Relaxed point defects in Ag4ZrSe4 (I-42m)

Each is one defect in a periodic cell, named by the atoms that it adds and removes. Nearby atoms may have rearranged, and its site needn't be the most stable one. Unless it was free, the lattice is the bulk crystal's, which may come from another functional.

Zr in place of one Se atom (Ag24Se23Zr7, charge +1, atomic moments summing to 0.6 μB), loosely relaxed in r2SCAN+rVV10:
54
Lattice="3.1175 -9.3526 -5.9121 3.1175 9.3526 -5.9121 9.3526 -3.1175 5.9121" pbc="T T T"
Zr 6.21 0.209 -11.275
Ag 7.663 0.391 -8.741
Se 4.674 -4.469 -7.594
Se 4.515 1.646 -7.598
Se 7.816 -1.979 -7.508
Ag 9.281 -0.139 -6.282
Ag 12.538 -3.148 -5.984
Ag 6.15 3.128 -6.018
Ag 4.568 -6.459 -5.893
Zr 9.379 -3.256 -5.926
Ag 3.173 -0.068 -5.948
Ag 6.245 -3.281 -5.771
Ag 9.399 -6.336 -5.734
Se 7.748 1.457 -4.713
Se 10.775 -1.587 -4.585
Se 4.5 4.504 -4.474
Se 4.553 -1.722 -4.435
Se 7.943 -4.652 -4.303
Se 14.013 -4.549 -4.266
Ag 6.125 -6.643 -3.539
Zr 3.127 -6.501 -3.346
Ag 12.286 -6.242 -3.254
Ag 12.208 0.084 -3.197
Ag 6.105 0.072 -3.096
Ag 6.36 5.898 -3.138
Ag 9.114 2.952 -3.046
Ag 2.976 2.898 -2.869
Ag 9.436 -9.81 -2.772
Ag 9.434 -3.01 -2.796
Ag 2.742 -2.754 -2.768
Se 4.657 -4.883 -1.78
Se 7.754 -7.798 -1.654
Se 7.545 -1.556 -1.554
Se 10.978 -4.8 -1.474
Se 10.937 1.639 -1.504
Se 4.688 1.524 -1.372
Se 7.813 4.571 -1.386
Se 1.609 -1.162 -0.993
Se 11.121 -10.617 -0.938
Ag 9.25 0.029 -0.254
Zr 6.166 -6.395 -0.222
Zr 12.489 -6.333 -0.068
Ag 9.262 -6.242 -0.146
Zr 12.371 0.046 -0.112
Ag 6.101 -3.188 0.002
Zr 6.131 -0.086 0.011
Ag 12.391 3.26 0.084
Ag 2.99 0.564 0.606
Se 10.866 -1.564 1.208
Se 7.542 -4.891 1.327
Se 10.917 -7.673 1.549
Se 4.608 -1.536 1.484
Se 7.701 1.243 1.533
Ag 10.02 -2.214 3.587

Zr in place of one Ag atom (Ag23Se24Zr7, charge +3), loosely relaxed in r2SCAN+rVV10:
54
Lattice="3.1175 -9.3526 -5.9121 3.1175 9.3526 -5.9121 9.3526 -3.1175 5.9121" pbc="T T T"
Zr 6.216 -0.019 -8.461
Se 7.948 -1.697 -7.542
Se 4.554 1.713 -7.536
Se 4.583 -4.675 -7.356
Ag 6.23 -3.093 -6.01
Zr 9.406 -3.161 -5.885
Ag 12.505 -2.98 -5.861
Ag 9.316 -0.008 -5.933
Ag 6.235 3.106 -5.942
Zr 9.345 3.11 -5.913
Ag 3.274 6.27 -5.887
Se 7.828 -4.567 -4.499
Se 4.635 -1.607 -4.502
Se 7.831 1.605 -4.456
Se 10.789 -1.61 -4.408
Se 4.627 4.565 -4.415
Se 14.229 -4.497 -4.257
Se 4.465 -7.99 -4.219
Ag 12.278 0.222 -3.184
Ag 6.482 6.01 -3.169
Ag 12.399 -6.381 -3.069
Ag 6.343 -6.168 -3.081
Ag 6.174 0.021 -3.093
Ag 9.344 -9.304 -2.816
Ag 3.193 -3.103 -2.819
Ag 9.296 -3.134 -2.77
Ag 3.111 3.079 -2.791
Ag 9.324 3.08 -2.826
Se 10.997 -10.96 -1.51
Se 7.718 -7.736 -1.465
Se 4.751 -4.763 -1.497
Se 11.002 -4.755 -1.521
Se 1.508 -1.457 -1.531
Se 7.684 -1.487 -1.5
Se 4.668 1.454 -1.43
Se 10.966 1.593 -1.368
Se 7.834 4.705 -1.342
Ag 12.511 -3.113 -0.083
Ag 9.349 -6.203 -0.021
Zr 12.466 -6.233 -0.013
Ag 6.239 -3.132 -0.007
Zr 6.217 -0.021 -0.003
Ag 9.335 -0.043 -0.026
Zr 12.433 0.05 0.023
Ag 6.179 3.088 -0.009
Ag 12.379 -9.357 0.067
Ag 3.097 -0.088 0.071
Se 11.023 -1.517 1.42
Se 7.715 1.477 1.433
Se 10.98 -7.673 1.506
Se 7.7 -4.768 1.489
Se 4.763 -1.506 1.512
Ag 9.333 -3.098 2.686
Zr 9.36 -3.107 5.786

Zr in place of one Ag atom (Ag23Se24Zr7, charge +2, atomic moments summing to 0.7 μB), loosely relaxed in r2SCAN+rVV10:
54
Lattice="3.1175 -9.3526 -5.9121 3.1175 9.3526 -5.9121 9.3526 -3.1175 5.9121" pbc="T T T"
Zr 6.222 -0.016 -8.554
Se 7.953 -1.697 -7.536
Se 4.548 1.714 -7.529
Se 4.588 -4.656 -7.375
Ag 6.235 -3.092 -6.011
Ag 9.341 0.001 -5.964
Ag 6.234 3.124 -5.96
Ag 9.311 -6.262 -5.902
Zr 9.399 -3.157 -5.903
Ag 12.493 -3.054 -5.854
Ag 3.197 6.252 -5.884
Ag 3.082 -6.229 -5.841
Se 7.839 -4.559 -4.489
Se 4.634 -1.6 -4.506
Se 7.84 1.61 -4.483
Se 10.794 -1.613 -4.429
Se 4.606 4.558 -4.426
Se 4.545 -7.919 -4.25
Se 14.153 -4.569 -4.283
Ag 12.302 0.192 -3.192
Ag 6.434 6.031 -3.183
Ag 12.423 -6.33 -3.103
Ag 6.313 -6.192 -3.112
Ag 6.202 0.017 -3.101
Ag 9.368 -9.349 -2.785
Ag 3.172 -3.051 -2.801
Ag 9.314 -3.119 -2.78
Ag 3.097 3.062 -2.799
Ag 9.33 3.086 -2.839
Se 11 -10.972 -1.45
Se 7.739 -7.712 -1.476
Se 10.982 -4.77 -1.51
Se 4.759 -4.744 -1.505
Se 1.495 -1.459 -1.472
Se 7.683 -1.494 -1.488
Se 4.703 1.467 -1.446
Se 10.945 1.556 -1.394
Se 7.804 4.697 -1.376
Ag 12.5 -3.12 -0.099
Zr 6.236 -6.229 -0.015
Ag 9.354 -6.218 0.02
Zr 12.47 -6.235 -0.015
Ag 6.221 -3.124 0.011
Zr 0.007 0.005 -0.015
Zr 6.217 -0.016 0.004
Ag 9.326 -0.049 -0.007
Zr 12.424 0.033 0.011
Ag 3.112 -0.034 0.063
Se 11.01 -1.534 1.42
Se 11.004 -7.676 1.52
Se 7.702 -4.753 1.488
Se 4.756 -1.491 1.517
Se 7.709 1.466 1.46
Ag 9.332 -3.104 2.772
